Relaxed structures: I41/a BaWO4(001) on Pm-3m SrMnO3(100)

1 cell of BaWO4(001) on 1 of SrMnO3(100), with [010] along [011]; the film is strained by −4.5% and −4.5% in the plane and +4.0% along its normal. The learned potential PET-MAD placed the film on the substrate, for up to three pairs of terminations. DFT then relaxed up to 6 Å on each side of the interface, with the rest of the substrate held and the rest of the film rigid, and the same atoms of each slab alone.

The interface (6 Ba, 12 Mn, 60 O, 12 Sr and 6 W atoms), relaxed in r2SCAN+rVV10:
96
Lattice="5.358 0 0 0 5.358 0 0 0 56" pbc="T T F"
O 2.679 2.677 7.6
O 0.002 5.356 7.6
Sr 2.681 0.001 7.735
Sr 0.004 2.681 7.735
O 1.341 1.337 9.509
O 4.02 1.339 9.508
Mn 2.68 2.678 9.472
O 1.339 4.015 9.509
O 4.018 4.019 9.508
Mn 0.001 5.357 9.473
Sr 2.678 0.001 11.419
O 5.357 0 11.4
O 2.679 2.679 11.4
Sr 5.357 2.68 11.418
Mn 0 0 13.303
O 1.339 1.339 13.303
O 4.019 1.339 13.303
Mn 2.679 2.679 13.303
O 1.339 4.019 13.303
O 4.019 4.019 13.303
O 0 0 15.197
Sr 2.679 0 15.197
Sr 0 2.679 15.197
O 2.679 2.679 15.197
Mn 0 0 17.092
O 1.339 1.339 17.092
O 4.019 1.339 17.092
Mn 2.679 2.679 17.092
O 1.339 4.019 17.092
O 4.019 4.019 17.092
O 0 0 18.986
Sr 2.679 0 18.986
Sr 0 2.679 18.986
O 2.679 2.679 18.986
Mn 0 0 20.88
O 1.339 1.339 20.88
O 4.019 1.339 20.88
Mn 2.679 2.679 20.88
O 1.339 4.019 20.88
O 4.019 4.019 20.88
O 0 0 22.775
Sr 2.679 0 22.775
Sr 0 2.679 22.775
O 2.679 2.679 22.775
O 4.003 1.323 24.608
O 4.036 4.002 24.644
Mn 5.351 0.002 24.669
O 1.325 1.355 24.699
Mn 2.69 2.677 24.671
O 1.354 4.032 24.726
O 5.225 0.058 26.577
O 2.812 2.639 26.579
Sr 5.344 2.651 26.603
Sr 2.686 5.353 26.601
O 1.248 3.948 28.216
O 1.464 1.228 28.387
Mn 2.657 2.718 28.428
Mn 0.045 5.357 28.419
O 3.875 4.172 28.593
O 4.146 1.478 28.665
O 2.153 2.794 30.384
O 0.356 5.082 30.428
Ba 3.241 0.495 30.952
W 0.8 3.563 31.293
O 4.711 2.668 31.765
O 1.605 4.213 32.713
O 1.821 1.459 33.182
O 4.63 0.044 33.453
W 0.739 0.601 34.321
Ba 3.465 3.211 34.362
O 0.111 1.893 35.369
O 1.592 4.779 35.373
O 2.789 1.892 36.552
O 4.268 4.774 36.553
W 3.527 0.654 37.592
Ba 0.849 3.332 37.594
O 4.764 1.394 38.632
O 2.291 5.271 38.633
O 2.293 2.591 39.821
O 4.767 4.072 39.818
Ba 0.848 0.653 40.86
W 3.53 3.333 40.86
O 4.271 2.1 41.904
O 2.79 4.572 41.899
O 1.589 2.095 43.083
O 0.11 4.571 43.082
Ba 3.529 0.656 44.124
W 0.85 3.333 44.119
O 2.114 4.037 45.149
O 4.946 2.63 45.153
O 2.182 1.369 46.369
O 4.883 5.295 46.361
W 0.849 0.653 47.328
Ba 3.528 3.336 47.43
O 0.167 1.91 48.361
O 1.524 4.752 48.362

The strained slab of I41/a BaWO4(001) alone (6 Ba, 24 O and 6 W atoms), relaxed in r2SCAN+rVV10:
36
Lattice="5.358 0 0 0 5.358 0 0 0 32" pbc="T T F"
O 0 4.219 6.928
O 1.397 1.749 6.972
Ba 3.708 0.676 7.806
W 0.929 3.135 7.962
O 2.422 3.903 8.601
O 5.189 2.452 9.201
O 5.111 5.194 9.984
O 2.286 1.269 10.098
W 0.901 0.673 11.059
Ba 3.552 3.375 11.088
O 0.109 1.891 12.103
O 1.59 4.777 12.107
O 2.786 1.89 13.285
O 4.266 4.773 13.286
W 3.525 0.652 14.325
Ba 0.847 3.33 14.328
O 4.762 1.392 15.366
O 2.288 5.27 15.367
O 2.29 2.589 16.555
O 4.764 4.071 16.552
Ba 0.846 0.651 17.593
W 3.528 3.332 17.594
O 4.269 2.098 18.637
O 2.788 4.57 18.633
O 1.587 2.094 19.816
O 0.107 4.569 19.815
Ba 3.527 0.654 20.858
W 0.847 3.332 20.852
O 4.944 2.629 21.887
O 2.112 4.035 21.883
O 2.18 1.368 23.103
O 4.88 5.293 23.095
W 0.847 0.652 24.062
Ba 3.526 3.335 24.164
O 0.165 1.909 25.095
O 1.522 4.75 25.096

The interface (6 Ba, 12 Mn, 60 O, 12 Sr and 6 W atoms), relaxed in r2SCAN+rVV10:
96
Lattice="5.358 0 0 0 5.358 0 0 0 56" pbc="T T F"
O 1.342 1.335 7.393
O 4.02 1.34 7.394
O 1.341 4.014 7.393
O 4.022 4.018 7.392
Mn 2.681 2.678 7.461
Mn 0.002 5.356 7.461
Sr 2.68 0.001 9.237
Sr 0.002 2.678 9.236
O 2.679 2.678 9.311
O 0.001 5.356 9.311
O 1.342 1.337 11.206
O 4.02 1.339 11.206
Mn 2.679 2.678 11.211
O 1.337 4.015 11.206
O 4.017 4.02 11.206
Mn 0.001 5.356 11.211
O 0 0 13.108
Sr 2.679 0 13.108
Sr 0 2.679 13.108
O 2.679 2.679 13.108
Mn 0 0 15.002
O 1.339 1.339 15.002
O 4.019 1.339 15.002
Mn 2.679 2.679 15.002
O 1.339 4.019 15.002
O 4.019 4.019 15.002
O 0 0 16.896
Sr 2.679 0 16.896
Sr 0 2.679 16.896
O 2.679 2.679 16.896
Mn 0 0 18.791
O 1.339 1.339 18.791
O 4.019 1.339 18.791
Mn 2.679 2.679 18.791
O 1.339 4.019 18.791
O 4.019 4.019 18.791
O 0 0 20.685
Sr 2.679 0 20.685
Sr 0 2.679 20.685
O 2.679 2.679 20.685
Mn 0 0 22.579
O 1.339 1.339 22.579
O 4.019 1.339 22.579
Mn 2.679 2.679 22.579
O 1.339 4.019 22.579
O 4.019 4.019 22.579
Sr 2.677 0.002 24.439
Sr 0.004 2.68 24.438
O 0.014 0.004 24.462
O 2.666 2.679 24.483
Mn 5.346 0.002 26.417
O 1.351 1.348 26.418
O 4.022 1.352 26.367
Mn 2.695 2.685 26.411
O 1.352 4.022 26.409
O 4.018 4.02 26.361
Sr 2.664 0.011 28.112
Sr 0.038 2.684 28.11
O 5.298 5.353 28.259
O 2.745 2.691 28.375
O 1.757 5.068 30.514
O 0.201 2.12 30.608
Ba 3.076 2.953 31.202
W 0.588 0.619 31.488
O 4.436 5.145 31.947
O 1.52 1.245 32.863
O 1.687 3.85 33.404
O 4.501 2.427 33.617
W 0.593 2.98 34.516
Ba 3.311 0.254 34.559
O 1.425 1.788 35.571
O 5.302 4.259 35.566
O 4.101 1.783 36.75
O 2.621 4.258 36.749
Ba 0.681 0.34 37.792
W 3.36 3.02 37.789
O 2.123 2.28 38.831
O 4.596 3.76 38.829
O 4.599 1.081 40.015
O 2.125 4.957 40.018
W 3.362 0.342 41.057
Ba 0.68 3.02 41.057
O 2.623 1.58 42.096
O 4.104 4.466 42.101
O 5.3 1.579 43.279
O 1.422 4.462 43.28
W 0.682 0.342 44.316
Ba 3.361 3.022 44.321
O 1.946 1.046 45.346
O 4.778 4.997 45.35
O 4.715 2.303 46.558
O 2.014 3.736 46.566
W 0.682 3.02 47.525
Ba 3.361 0.345 47.628
O 1.356 1.761 48.559
O 0 4.277 48.558
